Relaxed point defects in NaYW2O8 (C2/m)

Each is one defect in a periodic cell, named by the atoms that it adds and removes. Nearby atoms may have rearranged, and its site needn't be the most stable one. Unless it was free, the lattice is the bulk crystal's, which may come from another functional.

W in place of one O atom (Na8O63W17Y8, charge +5, atomic moments summing to 0.9 μB), loosely relaxed in r2SCAN:
96
Lattice="0 -10.6551 0 1.2254 0 11.5565 -9.2939 -5.3276 5.7601" pbc="T T T"
O -1.009 -5.572 1.92
O -0.945 -2.581 2.071
W 0.19 -7.146 2.403
Na -4.068 -10.719 2.783
W -2.158 -3.583 2.883
W -2.453 -7.092 2.975
Na -0.247 -0.326 2.962
O -3.231 -8.513 3.611
O -3.304 -2.539 3.687
O -3.033 -5.413 3.764
O -0.832 -6.847 4.104
O -1.029 -4.1 4.342
O -5.976 -9.352 4.376
O -6.064 -12.034 4.467
O -3.185 -10.768 5.025
O -5.541 -6.754 5.087
O -5.704 -4.001 5.24
O -0.698 -1.443 5.219
O -0.735 -9.333 5.295
W -7.072 -10.58 5.594
W -2.084 -5.315 5.618
Y -4.358 -12.729 5.776
Y -4.278 -8.701 5.753
W -6.471 -5.484 5.842
Y 0.597 -7.452 5.943
W -1.584 -10.74 5.964
O -2.865 -6.856 6.03
O -7.891 -9.157 6.27
O -3.073 -4.097 6.402
O -5.517 -10.637 6.565
O -0.545 -5.385 6.556
O -8.079 -11.81 6.671
O -2.733 -12.104 7.213
O -2.777 -9.438 7.222
O -7.648 -6.548 7.178
O -8.361 -14.232 7.621
O -5.615 -13.168 7.671
O -0.708 -10.731 7.73
O -5.773 -5.129 7.67
O -5.383 -8.05 7.757
O -0.526 -7.838 7.842
O -0.437 -2.892 7.827
Na -8.356 -9.654 8.452
W -1.625 -8.967 8.636
W -6.559 -14.198 8.721
W -6.463 -6.981 8.654
Na -3.486 -5.123 8.659
Na 0.44 -5.034 8.706
W -1.615 -1.856 8.677
Na -4.599 -10.442 8.779
O -2.777 -7.953 9.511
O -2.705 -2.972 9.531
O -7.709 -12.959 9.558
O -2.51 -10.792 9.628
O -7.58 -7.994 9.572
O -7.406 -5.238 9.618
O -5.278 -6.471 10.025
O -0.478 -9.438 10.068
O -5.416 -3.779 10.097
O -0.432 -1.417 10.113
O -2.432 -5.471 10.727
O -7.531 -10.566 10.814
O -5.105 -9.227 11.032
O 0.034 -6.832 11.02
O -0.003 -4.059 10.977
O -5.051 -11.991 11.09
Y 1.179 -8.821 11.262
W -1.573 -10.731 11.362
W -6.452 -5.29 11.391
Y -3.744 -7.458 11.495
Y 1.193 -2.078 11.507
Y -8.632 -8.54 11.597
W -0.88 -5.441 11.638
Y -3.703 -3.169 11.599
W -5.96 -10.616 11.757
O -7.324 -14.586 12.105
O -2.452 -9.362 12.058
O -7.266 -6.682 12.114
O -2.339 -12.12 12.186
O -4.824 -5.236 12.248
O 0.062 -10.664 12.27
O -1.95 -6.863 12.895
O -7.058 -11.962 13.028
O -7.052 -9.298 13.042
O -1.938 -4.186 12.981
O -4.697 -13.425 13.641
O -5.02 -10.615 13.566
O -4.736 -7.756 13.604
Na -7.883 -5.77 14.282
W -5.834 -8.86 14.425
W -5.906 -12.408 14.459
Na -4.109 -4.966 14.478
O -6.994 -13.582 15.209
O -6.99 -7.826 15.298
O -6.814 -10.706 15.473
O -6.842 -5.373 16.513

W in place of one O atom (Na8O63W17Y8, charge +7, atomic moments summing to 0.9 μB), loosely relaxed in r2SCAN:
96
Lattice="0 -10.6551 0 1.2254 0 11.5565 -9.2939 -5.3276 5.7601" pbc="T T T"
O -0.911 -2.586 2.11
W 0.185 -7.139 2.198
O -1.056 -5.459 2.173
Na -4.074 -10.726 2.737
W -2.173 -3.567 2.859
Na -0.261 -0.336 2.968
W -2.596 -7.025 3.266
O -3.396 -8.536 3.568
O -3.334 -2.499 3.596
O -3.15 -5.249 3.803
O -0.78 -7.161 3.896
O -5.979 -9.344 4.333
O -6.157 -12.075 4.515
O -1.135 -4.024 4.461
O -3.165 -10.789 4.99
O -5.458 -6.774 5.087
O -5.705 -4.024 5.183
O -0.684 -1.442 5.203
O -0.723 -9.357 5.334
O -2.724 -6.927 5.54
W -7.006 -10.479 5.554
Y -4.379 -12.711 5.734
Y -4.268 -8.722 5.734
W -2.125 -5.197 5.66
W -6.425 -5.514 5.808
Y 0.564 -7.486 5.924
W -1.591 -10.765 5.966
O -7.814 -9.061 6.249
O -5.438 -10.615 6.495
O -0.62 -5.428 6.582
O -3.196 -4.21 6.615
O -7.863 -11.498 7.061
O -2.739 -12.16 7.206
O -2.811 -9.474 7.19
O -7.646 -6.503 7.162
O -8.556 -14.15 7.442
O -5.666 -13.164 7.561
O -5.777 -5.099 7.639
O -5.374 -8.019 7.737
O -0.744 -10.739 7.751
O -0.604 -7.819 7.82
O -0.429 -2.875 7.807
Na -8.251 -9.64 8.44
W -1.679 -8.982 8.601
W -6.45 -6.942 8.622
W -6.501 -14.173 8.713
Na 0.408 -4.94 8.707
W -1.637 -1.895 8.685
Na -4.625 -10.403 8.782
Na -3.419 -5.188 8.815
O -7.707 -12.897 9.382
O -2.899 -8.038 9.459
O -2.543 -10.862 9.647
O -7.575 -7.933 9.557
O -7.384 -5.157 9.577
O -2.63 -3.073 9.59
O -5.261 -6.421 10
O -5.319 -3.691 10.013
O -0.57 -9.394 10.068
O -0.438 -1.445 10.114
O -2.08 -5.884 10.703
O -7.597 -10.538 10.792
O -5.097 -11.943 11.067
O -5.164 -9.19 11.068
O 0.15 -4.298 11.073
W -6.393 -5.257 11.348
W -1.589 -10.74 11.355
Y -3.701 -7.498 11.527
Y 1.196 -2.094 11.516
Y -8.607 -8.46 11.571
Y -3.746 -3.03 11.619
W -6.033 -10.592 11.745
O 0.384 -7.09 11.934
W -0.787 -5.549 11.861
O -7.241 -14.507 12
O -2.436 -9.355 12.068
O -7.22 -6.615 12.111
O -2.338 -12.094 12.247
O 0.074 -10.716 12.221
O -4.739 -5.159 12.156
O -1.869 -4.173 12.867
O -7.104 -11.924 13.013
O -7.097 -9.266 13.031
O -2.021 -6.788 13.134
O -5.081 -10.583 13.582
O -4.805 -7.663 13.59
O -4.708 -13.359 13.652
Na -7.918 -5.92 14.227
W -5.853 -8.828 14.374
Na -4.22 -4.932 14.427
W -5.961 -12.388 14.456
O -7.058 -13.62 15.078
O -7.031 -7.881 15.299
O -6.867 -10.748 15.545
O -6.777 -5.487 16.428
Y -8.08 -14.354 16.86

W in place of one O atom (Na8O63W17Y8, charge -1, atomic moments summing to 0.8 μB), loosely relaxed in r2SCAN:
96
Lattice="0 -10.6551 0 1.2254 0 11.5565 -9.2939 -5.3276 5.7601" pbc="T T T"
Y -0.039 -2.017 0.025
O -1.089 -8.209 2.046
O -1.16 -5.512 2.054
O -1.076 -2.406 2.113
Na -4.166 -10.128 2.704
W -2.114 -3.86 2.737
Na -0.083 -9.976 2.895
W -2.211 -7.168 2.954
O -3.314 -8.281 3.809
O -3.052 -5.413 3.846
O -3.395 -2.627 3.774
W -1.832 -1.508 3.916
O -5.966 -11.964 4.317
O -5.945 -9.282 4.289
O -1.038 -6.756 4.405
O -0.981 -4.094 4.424
O -0.689 -9.313 5.154
O -5.71 -3.927 5.201
O -0.493 -1.462 5.222
O -5.718 -6.659 5.265
W -7.062 -10.598 5.56
W -2.096 -5.312 5.638
Y -4.357 -12.783 5.759
Y -4.41 -8.457 5.817
W -1.665 -10.596 5.901
W -6.61 -5.27 5.942
O -7.912 -11.961 6.327
O -7.924 -9.213 6.268
O -3.023 -6.693 6.324
O -3.038 -3.98 6.352
O -5.428 -10.589 6.451
O -0.547 -5.375 6.63
O -2.766 -9.352 7.112
O -7.678 -14.583 7.183
O -2.744 -11.969 7.154
O -7.698 -6.615 7.219
O -0.697 -10.661 7.746
O -5.638 -5.259 7.714
O -5.394 -13.05 7.83
O -5.415 -8.11 7.822
O -0.443 -7.837 7.777
O -0.44 -2.836 7.766
W -6.465 -14.203 8.637
Na -8.378 -10.954 8.648
Na -4.551 -10.668 8.63
W -1.572 -8.928 8.61
Na -3.494 -5.481 8.629
W -1.556 -1.745 8.594
W -6.576 -7.071 8.679
Na 0.301 -5.684 8.926
O -2.734 -7.85 9.42
O -7.666 -13.19 9.492
O -7.641 -8.199 9.516
O -2.683 -2.803 9.472
O -2.49 -10.64 9.58
O -7.425 -5.344 9.598
O -0.431 -9.281 10.075
O -5.368 -6.647 10.101
O -5.37 -3.997 10.094
O -0.406 -1.298 10.067
O -7.501 -10.7 10.787
O -2.592 -5.337 10.816
O -5.036 -12.043 10.989
O -5.052 -9.285 11.019
O -0.11 -3.846 11.04
O -0.134 -6.611 11.12
W -1.534 -10.656 11.329
W -6.498 -5.368 11.374
Y 1.123 -8.389 11.525
Y -3.64 -7.327 11.514
Y -3.716 -3.294 11.483
Y -8.665 -12.765 11.556
Y -8.64 -8.701 11.573
W -5.895 -10.675 11.724
W -0.991 -5.118 11.913
O -2.381 -12.045 12.04
O -2.406 -9.269 12.049
O -7.369 -14.63 12.069
O -7.348 -6.737 12.106
O 0.049 -10.628 12.27
O -4.924 -5.351 12.317
O -7.051 -11.982 12.989
O -7.029 -9.339 12.987
O -2.348 -4.041 13.043
O -2.126 -6.67 13.11
O -4.987 -10.684 13.484
O -4.761 -7.845 13.543
O -4.826 -13.542 13.561
W -5.869 -12.413 14.421
W -5.925 -8.848 14.429
Na -7.89 -5.391 14.401
Na -3.953 -5.177 14.466
O -7.05 -13.415 15.301
O -7.011 -7.735 15.272
O -6.788 -10.595 15.38
O -6.939 -5.297 16.539

W in place of one O atom (Na8O63W17Y8, charge -3, atomic moments summing to 0.9 μB), loosely relaxed in r2SCAN:
96
Lattice="0 -10.6551 0 1.2254 0 11.5565 -9.2939 -5.3276 5.7601" pbc="T T T"
O -1.14 -10.677 0.72
O -1.056 -8.16 1.967
O -1.24 -5.347 1.974
O -1.039 -2.584 2.015
Na -0.186 -10.061 2.636
Na -3.969 -10.884 2.92
W -2.165 -7.123 2.89
W -2.166 -3.598 2.92
O -3.315 -2.535 3.744
O -3.262 -8.19 3.757
O -3.075 -5.374 3.843
O -1.041 -11.321 4.17
O -1.005 -6.674 4.332
O -5.986 -12.022 4.394
O -5.979 -9.371 4.425
O -1.023 -4.006 4.4
O -3.427 -10.734 5.113
O -5.685 -6.721 5.123
O -5.631 -4.001 5.141
O -0.749 -9.111 5.454
W -7.133 -10.699 5.637
W -2.163 -5.428 5.595
W -6.579 -5.344 5.848
Y -4.367 -12.767 5.87
W -1.713 -10.537 5.901
Y -4.515 -8.555 6
O -8.058 -12.072 6.259
O -8.036 -9.316 6.309
O -3.056 -6.769 6.31
O -2.993 -4.036 6.327
O -0.578 -5.478 6.588
O -5.64 -10.731 6.683
O -7.664 -14.647 7.054
O -2.573 -12.071 7.106
O -7.716 -6.598 7.079
O -2.769 -9.362 7.289
O -5.581 -5.369 7.594
O -5.288 -13.351 7.762
O -0.687 -10.641 7.799
O -5.597 -8.184 7.842
O -0.376 -2.905 7.844
O -0.377 -7.806 7.868
Na -8.382 -10.104 8.556
Na -3.536 -4.828 8.551
W -1.496 -1.761 8.628
W -6.53 -14.402 8.655
W -1.514 -8.929 8.662
W -6.665 -6.731 8.734
Na -4.597 -10.009 8.841
Na 0.402 -5.816 8.814
O -7.734 -13.351 9.467
O -2.629 -2.817 9.509
O -2.662 -7.917 9.576
O -2.481 -10.704 9.655
O -7.827 -8.073 9.65
O -0.396 -9.355 10.132
O -5.265 -6.646 10.052
O -5.165 -3.947 10.059
O -0.37 -1.345 10.104
W -8.617 -6.495 10.54
O -7.42 -10.745 10.8
O -2.485 -5.32 10.752
O -0.073 -6.707 10.997
O -4.957 -12.079 11.099
O -5.008 -9.305 11.068
W -6.394 -5.206 11.071
O -0.08 -3.952 11.075
W -1.541 -10.681 11.37
Y -8.596 -12.797 11.516
Y 1.221 -2.046 11.549
Y -3.773 -7.319 11.551
Y -3.693 -3.336 11.589
Y -8.647 -9.008 11.742
W -5.827 -10.713 11.788
W -0.942 -5.344 11.754
O -7.238 -14.526 11.975
O -2.355 -12.074 12.134
O -2.385 -9.31 12.109
O -7.451 -6.636 12.089
O -4.776 -5.375 12.281
O -7.005 -11.983 13.019
O -6.934 -9.369 13.025
O -2.078 -6.669 12.988
O -2.087 -4.053 13.028
O -4.901 -10.71 13.545
O -4.718 -13.522 13.632
O -4.705 -7.863 13.648
Na -7.742 -5.365 14.119
W -5.844 -12.442 14.467
W -5.834 -8.918 14.511
Na -3.97 -5.393 14.459
O -7.038 -13.499 15.246
O -6.988 -7.84 15.299
O -6.78 -10.68 15.367
O -6.901 -5.324 16.392
Y -8.057 -13.946 17.239

W in place of one Na atom (Na7O64W17Y8, charge +5), loosely relaxed in r2SCAN:
96
Lattice="0 -10.6551 0 1.2254 0 11.5565 -9.2939 -5.3276 5.7601" pbc="T T T"
O -1.29 -5.374 1.915
O -1.059 -2.61 1.912
O -0.839 -10.76 2.141
O -0.874 -8.168 2.221
Na -3.991 -10.963 2.732
W -2.15 -3.602 2.851
W -2.269 -7.018 2.957
W 0.083 -9.639 3.053
O -3.299 -2.533 3.685
O -3.286 -8.189 3.765
O -3.093 -5.421 3.805
O -5.901 -11.958 4.273
O -5.959 -9.271 4.304
O -1.024 -4.048 4.302
O -1.035 -6.699 4.402
O -0.654 -9.493 4.781
O -3.133 -10.76 4.987
O -5.731 -6.634 5.202
O -5.859 -3.884 5.33
O -0.695 -1.471 5.378
W -7.029 -10.644 5.526
W -2.117 -5.336 5.62
Y -4.353 -12.766 5.703
Y -4.375 -8.536 5.759
W -6.674 -5.345 5.937
W -1.638 -10.775 5.964
O -3.023 -3.934 6.23
O -7.858 -12.055 6.251
O -7.947 -9.312 6.283
O -3.061 -6.658 6.348
O -5.441 -10.598 6.466
O -0.548 -5.305 6.568
O -2.515 -9.227 7.031
O -2.668 -12.01 7.183
O -7.633 -6.71 7.172
O -7.858 -14.664 7.328
O -5.712 -5.181 7.744
O -0.699 -10.665 7.786
O -5.356 -8.136 7.839
O -0.308 -7.723 7.845
O -5.358 -12.956 7.853
O -0.382 -2.918 7.868
Na -8.467 -10.498 8.53
W -6.321 -14.179 8.622
W -1.447 -8.825 8.571
Na -3.462 -5.673 8.556
W -1.515 -1.84 8.642
Na -4.848 -10.552 8.683
W -6.578 -7.158 8.653
Na 0.418 -5.171 8.743
O -7.792 -13.367 9.421
O -2.649 -7.833 9.412
O -7.645 -8.281 9.468
O -7.667 -5.343 9.548
O -2.663 -2.862 9.49
O -2.759 -10.67 9.572
O -5.487 -6.556 10.091
O -5.428 -3.941 10.131
O -0.472 -9.39 10.163
O -0.472 -1.276 10.183
O -7.469 -10.709 10.745
O -2.621 -5.383 10.811
O -5.039 -9.256 10.949
O -0.157 -3.984 10.948
O -4.983 -12.019 11.007
O -0.127 -6.717 10.982
W -1.82 -10.652 11.095
W -6.537 -5.347 11.416
Y -8.587 -12.606 11.531
Y -8.646 -8.669 11.534
Y -3.746 -7.413 11.523
Y -3.688 -3.258 11.562
W -5.866 -10.643 11.709
W -1.005 -5.345 11.713
O -7.473 -14.609 11.99
O -2.337 -12.016 12.101
O -2.369 -9.295 12.071
O -7.413 -6.704 12.122
O -4.992 -5.288 12.352
O -6.982 -11.985 12.947
O -7.022 -9.343 12.95
O -2.036 -6.806 12.965
O -2.136 -4.101 12.994
O -4.942 -10.628 13.456
O -4.773 -7.786 13.522
O -4.69 -13.469 13.562
W -5.837 -12.399 14.388
W -5.862 -8.867 14.393
Na -7.811 -5.598 14.409
Na -4.01 -5.013 14.512
O -6.959 -13.509 15.214
O -7.028 -7.807 15.234
O -6.745 -10.659 15.339
O -7.088 -5.316 16.659
Y -7.995 -13.705 17.137
Y -8.038 -7.57 17.278

W in place of one Na atom (Na7O64W17Y8, charge +4, atomic moments summing to 1 μB), loosely relaxed in r2SCAN:
96
Lattice="0 -10.6551 0 1.2254 0 11.5565 -9.2939 -5.3276 5.7601" pbc="T T T"
O -1.291 -5.355 1.906
O -1.058 -2.601 1.913
O -0.925 -10.692 2.023
O -0.893 -8.109 2.151
Na -3.983 -10.918 2.753
W -2.241 -7.042 2.921
W -2.154 -3.594 2.852
W 0.079 -9.693 3.005
O -3.296 -2.514 3.683
O -3.274 -8.187 3.756
O -3.08 -5.396 3.798
O -5.908 -11.961 4.28
O -5.956 -9.277 4.298
O -1.014 -4.033 4.293
O -1.032 -6.683 4.381
O -0.639 -9.466 4.88
O -3.132 -10.739 5.003
O -5.725 -6.65 5.217
O -5.827 -3.896 5.307
O -0.722 -1.477 5.382
W -7.032 -10.641 5.529
W -2.126 -5.338 5.599
Y -4.326 -12.745 5.711
Y -4.361 -8.546 5.753
W -1.592 -10.714 5.936
W -6.657 -5.338 5.934
O -3.023 -3.935 6.223
O -7.869 -12.042 6.255
O -7.945 -9.3 6.276
O -3.051 -6.668 6.337
O -5.447 -10.597 6.472
O -0.551 -5.307 6.548
O -2.553 -9.247 7.086
O -2.668 -12.006 7.211
O -7.636 -6.698 7.183
O -7.819 -14.667 7.293
O -5.677 -5.196 7.735
O -5.377 -12.979 7.838
O -0.69 -10.649 7.794
O -5.358 -8.13 7.829
O -0.327 -7.73 7.836
O -0.386 -2.913 7.875
Na -8.478 -10.51 8.542
W -6.329 -14.208 8.617
W -1.454 -8.831 8.589
Na -3.466 -5.691 8.551
W -1.527 -1.828 8.638
Na -4.807 -10.568 8.676
W -6.576 -7.156 8.661
Na 0.414 -5.198 8.725
O -7.817 -13.412 9.409
O -2.649 -7.832 9.436
O -7.639 -8.288 9.476
O -2.659 -2.848 9.513
O -2.743 -10.663 9.606
O -7.607 -5.372 9.565
O -5.462 -6.58 10.095
O -5.424 -3.947 10.132
O -0.467 -9.377 10.182
O -0.463 -1.266 10.195
O -7.477 -10.731 10.739
O -2.615 -5.37 10.795
O -0.149 -3.974 10.949
O -4.99 -12.029 11.011
O -5.047 -9.269 10.96
O -0.128 -6.705 10.981
W -1.8 -10.655 11.127
W -6.541 -5.359 11.409
Y -8.61 -12.642 11.513
Y -8.668 -8.661 11.538
Y -3.748 -7.406 11.527
Y -3.7 -3.265 11.562
W -5.882 -10.657 11.708
W -1.007 -5.332 11.709
O -7.444 -14.613 12.01
O -2.352 -12.015 12.117
O -2.371 -9.293 12.087
O -7.416 -6.711 12.131
O -4.976 -5.314 12.333
O -7.032 -9.35 12.948
O -6.999 -11.996 12.951
O -2.062 -6.767 12.965
O -2.137 -4.079 12.985
O -4.955 -10.642 13.46
O -4.778 -7.8 13.523
O -4.716 -13.492 13.57
W -5.849 -12.406 14.396
W -5.871 -8.878 14.393
Na -7.818 -5.597 14.413
Na -3.994 -5.046 14.496
O -6.975 -13.493 15.242
O -7.028 -7.81 15.234
O -6.753 -10.656 15.342
O -7.068 -5.322 16.646
Y -8.013 -13.709 17.184
Y -8.037 -7.549 17.283

W in place of one Y atom (Na8O64W17Y7, charge +3), loosely relaxed in r2SCAN:
96
Lattice="0 -10.6551 0 1.2254 0 11.5565 -9.2939 -5.3276 5.7601" pbc="T T T"
W -0.13 -8.423 0.084
O -1.003 -10.234 0.758
O -0.945 -7.991 1.804
O -1.257 -5.259 1.913
O -1.078 -2.374 1.993
W -2.12 -3.535 2.834
Na -4.156 -10.973 2.887
Na -0.289 -10.903 2.927
W -2.176 -7.043 2.864
O -3.191 -8.227 3.675
O -3.329 -2.546 3.68
O -3.054 -5.392 3.754
O -0.977 -6.658 4.269
O -1.019 -3.976 4.288
O -6.029 -12.051 4.387
O -6.019 -9.413 4.404
O -3.209 -10.698 5.105
O -5.705 -4.01 5.132
O -5.648 -6.747 5.192
O -0.779 -9.289 5.333
O -0.734 -1.395 5.313
W -7.139 -10.727 5.627
W -2.137 -5.341 5.555
Y -4.333 -8.598 5.74
Y -4.351 -12.782 5.78
Y 0.596 -7.435 5.768
W -6.598 -5.387 5.816
W -1.61 -10.687 6.037
O -2.993 -6.734 6.239
O -8.161 -12.124 6.258
O -8.002 -9.355 6.345
O -3.031 -3.978 6.266
O -0.564 -5.318 6.5
O -5.594 -10.757 6.6
O -7.933 -14.522 6.891
O -7.723 -6.651 7.157
O -2.725 -11.957 7.345
O -2.722 -9.268 7.308
O -5.775 -5.262 7.63
O -5.53 -13.18 7.702
O -5.423 -8.164 7.732
O -0.654 -10.634 7.812
O -0.405 -7.8 7.838
O -0.438 -2.846 7.886
W -6.608 -14.25 8.589
W -6.555 -7.111 8.594
Na -3.602 -5.239 8.584
Na -8.449 -10.701 8.659
Na -4.519 -10.594 8.719
W -1.537 -8.856 8.681
Na 0.376 -5.105 8.65
W -1.512 -1.744 8.755
O -7.773 -13.193 9.4
O -7.641 -8.19 9.485
O -7.477 -5.333 9.532
O -2.597 -7.788 9.595
O -2.658 -2.766 9.646
O -2.353 -10.534 9.727
O -5.363 -6.616 9.998
O -5.435 -3.917 10.004
O -0.372 -1.266 10.217
O -0.194 -9.154 10.265
O -2.513 -5.369 10.734
O -7.508 -10.738 10.814
O -0.061 -4.045 10.918
O -5.047 -12.081 11.133
O -5.072 -9.329 11.053
O -0.008 -6.836 11.176
W -6.511 -5.341 11.284
W -1.462 -10.545 11.451
Y -8.677 -8.586 11.548
Y -3.786 -7.394 11.549
Y -3.784 -3.234 11.591
W -0.984 -5.321 11.719
W -5.95 -10.687 11.784
O -7.379 -14.633 12.02
O -7.322 -6.734 12.014
O -2.402 -9.202 12.097
O -4.894 -5.297 12.204
O -2.249 -11.912 12.256
O -2.058 -4.003 12.892
O -7.067 -9.393 13.005
O -2.083 -6.664 12.963
O -7.129 -12.078 13.093
O -5.061 -10.777 13.587
O -4.775 -7.878 13.603
O -4.93 -13.588 13.716
Na -7.821 -5.185 14.363
W -5.877 -8.967 14.451
Na -3.993 -5.148 14.491
W -6.039 -12.48 14.553
O -7.052 -7.935 15.262
O -6.856 -10.734 15.423
O -7.154 -13.499 15.672
O -6.897 -5.527 16.394
Y -8.006 -7.488 17.247

W in place of one Y atom (Na8O64W17Y7, charge +2, atomic moments summing to 1 μB), relaxed in r2SCAN:
96
Lattice="0 -10.6551 0 1.2254 0 11.5565 -9.2939 -5.3276 5.7601" pbc="T T T"
O -1.043 -10.336 0.767
O -0.925 -8.07 1.811
O -1.244 -5.319 1.907
O -1.088 -2.427 2.002
W -2.103 -7.108 2.823
W -2.165 -3.577 2.829
Na -4.148 -10.959 2.865
Na -0.252 -10.849 2.9
O -3.172 -8.233 3.675
O -3.044 -5.393 3.745
O -3.34 -2.554 3.679
O -0.972 -6.666 4.275
O -1.019 -3.991 4.278
O -6.015 -12.023 4.354
O -6.039 -9.376 4.434
O -3.219 -10.673 5.09
O -5.841 -6.647 5.136
O -5.695 -3.93 5.224
O -0.753 -9.287 5.305
O -0.75 -1.391 5.307
W -2.149 -5.335 5.532
W -7.153 -10.761 5.623
Y -4.334 -8.565 5.715
Y -4.344 -12.744 5.795
Y 0.593 -7.412 5.787
Y 0.603 -3.254 5.781
W -6.639 -5.261 5.904
W -1.612 -10.664 6.019
O -8.117 -12.212 6.201
O -3.052 -6.711 6.216
O -3.02 -3.957 6.236
O -8.036 -9.407 6.369
O -0.582 -5.329 6.497
O -5.609 -10.779 6.602
O -7.858 -14.569 7.133
O -7.745 -6.644 7.15
O -2.727 -11.971 7.321
O -2.713 -9.287 7.277
O -5.73 -5.276 7.634
O -5.441 -8.154 7.705
O -5.468 -13.188 7.754
O -0.653 -10.644 7.782
O -0.428 -7.778 7.834
O -0.439 -2.845 7.865
W -6.6 -14.207 8.641
W -6.558 -7.095 8.589
Na -3.589 -5.312 8.618
Na 0.364 -5.162 8.647
Na -8.46 -10.678 8.686
Na -4.516 -10.49 8.704
W -1.512 -8.878 8.687
W -1.536 -1.76 8.738
O -7.678 -13.091 9.484
O -7.652 -8.168 9.473
O -7.449 -5.315 9.549
O -2.644 -7.844 9.56
O -2.655 -2.813 9.624
O -2.373 -10.597 9.693
O -5.364 -6.638 10
O -5.399 -3.954 10.052
O -0.244 -9.235 10.192
O -0.365 -1.309 10.192
O -2.49 -5.44 10.724
O -7.518 -10.661 10.831
O -0.057 -4.079 10.936
O -5.052 -12.047 11.12
O -5.075 -9.292 11.069
O 0.014 -6.881 11.134
W -6.489 -5.334 11.307
W -1.467 -10.578 11.427
Y -3.759 -7.404 11.546
Y 1.221 -2.222 11.545
W 1.202 -8.578 11.568
Y -3.765 -3.235 11.589
W -0.943 -5.423 11.699
W -5.947 -10.661 11.79
O -7.362 -14.629 12.041
O -7.33 -6.73 12.012
O -2.406 -9.232 12.071
O -2.273 -11.951 12.22
O -4.88 -5.328 12.233
O -2.058 -4.041 12.889
O -7.12 -12.017 13.048
O -7.075 -9.337 13.043
O -2.077 -6.686 12.97
O -5.052 -10.727 13.577
O -4.76 -7.88 13.625
O -4.913 -13.569 13.671
Na -7.839 -5.379 14.403
W -6.012 -12.445 14.506
W -5.904 -8.913 14.486
Na -3.959 -5.258 14.466
O -7.007 -7.782 15.308
O -6.85 -10.673 15.414
O -7.172 -13.42 15.521
O -7.068 -5.037 16.57
